Relaxed structures from a DFT study of BH2Cl adsorbed on Rh(211)

They can include metastable forms and reference structures, such as a clean host or a free molecule. Learned potentials proposed many of the starting structures, and made any amorphous part.

A slab (BClH2Rh72), relaxed in rev-vdW-DF2 with the first 36 atoms held:
76
Lattice="10.4379 0 0 -2.0876 10.227 0 0 0 25" pbc="T T F"
Rh 9.394 0.852 6
Rh 7.307 2.557 6
Rh 5.219 4.261 6
Rh 3.131 5.966 6
Rh 1.044 7.67 6
Rh -1.044 9.375 6
Rh 3.479 0 6.778
Rh 1.392 1.704 6.778
Rh -0.696 3.409 6.778
Rh 7.654 5.114 6.778
Rh 5.567 6.818 6.778
Rh 3.479 8.523 6.778
Rh 5.915 0.852 7.556
Rh 3.827 2.557 7.556
Rh 1.74 4.261 7.556
Rh -0.348 5.966 7.556
Rh 8.002 7.67 7.556
Rh 5.915 9.375 7.556
Rh 0 0 8.334
Rh 8.35 1.704 8.334
Rh 6.263 3.409 8.334
Rh 4.175 5.114 8.334
Rh 2.088 6.818 8.334
Rh 0 8.523 8.334
Rh 2.436 0.852 9.112
Rh 0.348 2.557 9.112
Rh 8.698 4.261 9.112
Rh 6.611 5.966 9.112
Rh 4.523 7.67 9.112
Rh 2.436 9.375 9.112
Rh 6.959 0 9.89
Rh 4.871 1.704 9.89
Rh 2.783 3.409 9.89
Rh 0.696 5.114 9.89
Rh -1.392 6.818 9.89
Rh 6.959 8.523 9.89
Rh 9.389 0.838 10.647
Rh 7.294 2.549 10.647
Rh 5.209 4.251 10.65
Rh -1.052 9.363 10.65
Rh 3.125 5.961 10.651
Rh 1.041 7.663 10.651
Rh 1.36 1.688 11.423
Rh 9.724 3.386 11.391
Rh 7.644 5.08 11.423
Rh 5.55 6.794 11.402
Rh 3.461 8.5 11.395
Rh 1.371 10.205 11.402
Rh 5.914 0.847 12.184
Rh 3.824 2.554 12.172
Rh 1.726 4.249 12.18
Rh -0.357 5.95 12.18
Rh 8 7.667 12.172
Rh 5.91 9.373 12.184
Rh 8.324 1.673 13.025
Rh 6.23 3.419 13.016
Rh 4.165 5.115 13.036
Rh 2.086 6.816 13.038
Rh 0.003 8.513 13.036
Rh -2.071 10.197 13.015
Rh 2.437 0.832 13.699
Rh 6.59 5.963 13.699
Rh 4.51 7.672 13.7
Rh 2.439 9.362 13.7
Rh 0.355 2.529 13.8
Rh 8.67 4.263 13.8
Rh 4.824 1.669 14.412
Rh 2.776 3.375 14.415
Rh 0.71 5.131 14.417
Rh 9.015 6.804 14.415
Rh 6.934 8.469 14.412
Rh 4.852 10.204 14.48
B 8.933 2.418 14.917
H -0.192 2.248 15.381
H 8.505 3.67 15.381
Cl 8.037 1.32 16.2

A slab (BClH2Rh72), relaxed in rev-vdW-DF2 with the first 36 atoms held:
76
Lattice="10.4379 0 0 -2.0876 10.227 0 0 0 25" pbc="T T F"
Rh 9.394 0.852 6
Rh 7.307 2.557 6
Rh 5.219 4.261 6
Rh 3.131 5.966 6
Rh 1.044 7.67 6
Rh -1.044 9.375 6
Rh 3.479 0 6.778
Rh 1.392 1.704 6.778
Rh -0.696 3.409 6.778
Rh 7.654 5.114 6.778
Rh 5.567 6.818 6.778
Rh 3.479 8.523 6.778
Rh 5.915 0.852 7.556
Rh 3.827 2.557 7.556
Rh 1.74 4.261 7.556
Rh -0.348 5.966 7.556
Rh 8.002 7.67 7.556
Rh 5.915 9.375 7.556
Rh 0 0 8.334
Rh 8.35 1.704 8.334
Rh 6.263 3.409 8.334
Rh 4.175 5.114 8.334
Rh 2.088 6.818 8.334
Rh 0 8.523 8.334
Rh 2.436 0.852 9.112
Rh 0.348 2.557 9.112
Rh 8.698 4.261 9.112
Rh 6.611 5.966 9.112
Rh 4.523 7.67 9.112
Rh 2.436 9.375 9.112
Rh 6.959 0 9.89
Rh 4.871 1.704 9.89
Rh 2.783 3.409 9.89
Rh 0.696 5.114 9.89
Rh -1.392 6.818 9.89
Rh 6.959 8.523 9.89
Rh 9.387 0.837 10.657
Rh 7.296 2.54 10.654
Rh 5.212 4.253 10.651
Rh 3.119 5.951 10.657
Rh 1.03 7.658 10.658
Rh -1.052 9.363 10.659
Rh 1.385 1.674 11.421
Rh 9.732 3.381 11.394
Rh 7.638 5.091 11.391
Rh 5.55 6.797 11.392
Rh 3.456 8.504 11.392
Rh 1.361 10.214 11.427
Rh 5.896 0.858 12.19
Rh 3.84 2.561 12.177
Rh 1.748 4.249 12.189
Rh -0.345 5.958 12.18
Rh 8.003 7.667 12.175
Rh 5.911 9.374 12.178
Rh 8.342 1.708 13.035
Rh 6.259 3.416 13.022
Rh 4.179 5.106 13.027
Rh 2.095 6.808 13.036
Rh 0.002 8.506 13.041
Rh 8.339 10.224 13.037
Rh 0.308 2.564 13.685
Rh 8.681 4.257 13.689
Rh 6.605 5.954 13.693
Rh 4.522 7.649 13.688
Rh 2.451 9.331 13.687
Rh 2.413 0.812 13.783
Rh 0.636 5.089 14.417
Rh 9.009 6.778 14.415
Rh 6.929 8.473 14.413
Rh 4.866 10.155 14.41
Rh 4.941 1.661 14.494
Rh 2.723 3.446 14.476
H 2.194 0.694 15.525
B 3.087 1.703 15.624
H 2.48 2.815 16.09
Cl 4.396 1.236 16.869

A slab (BClH2Rh72), relaxed in rev-vdW-DF2 with the first 36 atoms held:
76
Lattice="10.4379 0 0 -2.0876 10.227 0 0 0 25" pbc="T T F"
Rh 9.394 0.852 6
Rh 7.307 2.557 6
Rh 5.219 4.261 6
Rh 3.131 5.966 6
Rh 1.044 7.67 6
Rh -1.044 9.375 6
Rh 3.479 0 6.778
Rh 1.392 1.704 6.778
Rh -0.696 3.409 6.778
Rh 7.654 5.114 6.778
Rh 5.567 6.818 6.778
Rh 3.479 8.523 6.778
Rh 5.915 0.852 7.556
Rh 3.827 2.557 7.556
Rh 1.74 4.261 7.556
Rh -0.348 5.966 7.556
Rh 8.002 7.67 7.556
Rh 5.915 9.375 7.556
Rh 0 0 8.334
Rh 8.35 1.704 8.334
Rh 6.263 3.409 8.334
Rh 4.175 5.114 8.334
Rh 2.088 6.818 8.334
Rh 0 8.523 8.334
Rh 2.436 0.852 9.112
Rh 0.348 2.557 9.112
Rh 8.698 4.261 9.112
Rh 6.611 5.966 9.112
Rh 4.523 7.67 9.112
Rh 2.436 9.375 9.112
Rh 6.959 0 9.89
Rh 4.871 1.704 9.89
Rh 2.783 3.409 9.89
Rh 0.696 5.114 9.89
Rh -1.392 6.818 9.89
Rh 6.959 8.523 9.89
Rh 9.38 0.838 10.656
Rh 7.294 2.544 10.655
Rh 5.209 4.25 10.656
Rh 3.121 5.951 10.655
Rh 1.033 7.654 10.656
Rh -1.052 9.365 10.651
Rh 1.375 1.687 11.39
Rh 9.719 3.391 11.393
Rh 7.627 5.101 11.42
Rh 5.56 6.789 11.42
Rh 3.467 8.496 11.393
Rh 1.378 10.207 11.39
Rh 5.919 0.845 12.181
Rh 3.828 2.557 12.176
Rh 1.732 4.264 12.181
Rh -0.366 5.974 12.199
Rh 8.009 7.678 12.174
Rh 5.927 9.358 12.199
Rh 0.013 0.001 13.022
Rh 8.357 1.694 13.036
Rh 6.266 3.395 13.029
Rh 4.161 5.114 13.029
Rh 2.076 6.823 13.036
Rh -0.002 8.535 13.022
Rh 2.431 0.847 13.691
Rh 0.348 2.542 13.689
Rh 8.711 4.224 13.688
Rh 4.484 7.675 13.688
Rh 2.421 9.371 13.689
Rh 6.574 5.921 13.775
Rh 4.836 1.667 14.414
Rh 2.754 3.367 14.415
Rh 0.683 5.05 14.42
Rh 4.811 10.202 14.42
Rh -1.345 6.758 14.473
Rh 6.891 8.557 14.473
B 7.4 6.933 15.709
H 8.656 6.742 16.169
H 6.964 8.126 16.17
Cl 6.299 5.586 16.318

A slab (BClH2Rh72), relaxed in rev-vdW-DF2 with the first 36 atoms held:
76
Lattice="10.4379 0 0 -2.0876 10.227 0 0 0 25" pbc="T T F"
Rh 9.394 0.852 6
Rh 7.307 2.557 6
Rh 5.219 4.261 6
Rh 3.131 5.966 6
Rh 1.044 7.67 6
Rh -1.044 9.375 6
Rh 3.479 0 6.778
Rh 1.392 1.704 6.778
Rh -0.696 3.409 6.778
Rh 7.654 5.114 6.778
Rh 5.567 6.818 6.778
Rh 3.479 8.523 6.778
Rh 5.915 0.852 7.556
Rh 3.827 2.557 7.556
Rh 1.74 4.261 7.556
Rh -0.348 5.966 7.556
Rh 8.002 7.67 7.556
Rh 5.915 9.375 7.556
Rh 0 0 8.334
Rh 8.35 1.704 8.334
Rh 6.263 3.409 8.334
Rh 4.175 5.114 8.334
Rh 2.088 6.818 8.334
Rh 0 8.523 8.334
Rh 2.436 0.852 9.112
Rh 0.348 2.557 9.112
Rh 8.698 4.261 9.112
Rh 6.611 5.966 9.112
Rh 4.523 7.67 9.112
Rh 2.436 9.375 9.112
Rh 6.959 0 9.89
Rh 4.871 1.704 9.89
Rh 2.783 3.409 9.89
Rh 0.696 5.114 9.89
Rh -1.392 6.818 9.89
Rh 6.959 8.523 9.89
Rh 5.21 4.244 10.647
Rh 3.121 5.953 10.641
Rh 1.028 7.658 10.647
Rh 9.381 0.836 10.659
Rh 7.296 2.539 10.655
Rh -1.059 9.361 10.655
Rh 1.371 1.683 11.401
Rh 9.725 3.384 11.401
Rh 7.64 5.088 11.397
Rh 5.548 6.797 11.405
Rh 3.463 8.5 11.405
Rh 1.369 10.207 11.397
Rh 5.908 0.855 12.183
Rh 3.806 2.565 12.207
Rh 1.738 4.259 12.173
Rh -0.336 5.947 12.207
Rh 8.007 7.665 12.183
Rh 5.9 9.357 12.189
Rh -0.002 0.004 13.049
Rh 8.354 1.704 13.049
Rh 6.258 3.404 13.03
Rh 4.186 5.11 12.979
Rh 2.082 6.827 12.979
Rh -0.004 8.517 13.03
Rh 2.423 0.829 13.69
Rh 0.344 2.552 13.696
Rh 8.678 4.245 13.69
Rh 6.615 5.955 13.69
Rh 2.424 9.377 13.69
Rh 4.502 7.645 13.761
Rh 4.837 1.657 14.42
Rh 9.007 6.775 14.42
Rh 6.937 8.487 14.418
Rh 4.84 10.199 14.418
Rh 2.839 3.428 14.486
Rh 0.704 5.171 14.486
B 2.506 5.2 15.565
H 2.992 4.051 16.105
H 1.284 5.447 16.104
Cl 3.625 6.57 16.07

A slab (BClH2Rh72), relaxed in rev-vdW-DF2 with the first 36 atoms held:
76
Lattice="10.4379 0 0 -2.0876 10.227 0 0 0 25" pbc="T T F"
Rh 9.394 0.852 6
Rh 7.307 2.557 6
Rh 5.219 4.261 6
Rh 3.131 5.966 6
Rh 1.044 7.67 6
Rh -1.044 9.375 6
Rh 3.479 0 6.778
Rh 1.392 1.704 6.778
Rh -0.696 3.409 6.778
Rh 7.654 5.114 6.778
Rh 5.567 6.818 6.778
Rh 3.479 8.523 6.778
Rh 5.915 0.852 7.556
Rh 3.827 2.557 7.556
Rh 1.74 4.261 7.556
Rh -0.348 5.966 7.556
Rh 8.002 7.67 7.556
Rh 5.915 9.375 7.556
Rh 0 0 8.334
Rh 8.35 1.704 8.334
Rh 6.263 3.409 8.334
Rh 4.175 5.114 8.334
Rh 2.088 6.818 8.334
Rh 0 8.523 8.334
Rh 2.436 0.852 9.112
Rh 0.348 2.557 9.112
Rh 8.698 4.261 9.112
Rh 6.611 5.966 9.112
Rh 4.523 7.67 9.112
Rh 2.436 9.375 9.112
Rh 6.959 0 9.89
Rh 4.871 1.704 9.89
Rh 2.783 3.409 9.89
Rh 0.696 5.114 9.89
Rh -1.392 6.818 9.89
Rh 6.959 8.523 9.89
Rh 9.381 0.837 10.656
Rh 7.294 2.542 10.657
Rh 5.206 4.245 10.656
Rh 3.121 5.949 10.655
Rh 1.032 7.656 10.654
Rh -1.058 9.361 10.655
Rh 1.368 1.686 11.398
Rh 9.722 3.387 11.402
Rh 7.637 5.09 11.402
Rh 5.553 6.791 11.398
Rh 3.466 8.501 11.394
Rh 1.373 10.21 11.394
Rh 5.914 0.852 12.177
Rh 3.816 2.563 12.185
Rh 1.721 4.273 12.209
Rh -0.35 5.963 12.176
Rh 8.018 7.654 12.209
Rh 5.923 9.365 12.185
Rh 8.35 1.704 13.043
Rh 6.263 3.409 13.043
Rh 4.164 5.112 13.035
Rh 2.093 6.83 13.017
Rh 0.011 8.531 13.017
Rh 8.352 10.216 13.035
Rh 2.431 0.843 13.694
Rh 0.339 2.522 13.694
Rh 8.685 4.245 13.69
Rh 6.578 5.95 13.694
Rh 4.515 7.664 13.694
Rh 2.433 9.371 13.694
Rh 4.839 1.663 14.415
Rh 2.749 3.357 14.42
Rh 6.914 8.478 14.42
Rh 4.837 10.187 14.415
Rh 0.704 5.097 14.477
Rh 9.028 6.823 14.477
B 0.112 6.528 15.891
H 0.509 5.234 16.174
H -1.236 6.66 16.174
Cl 1.044 7.67 16.87
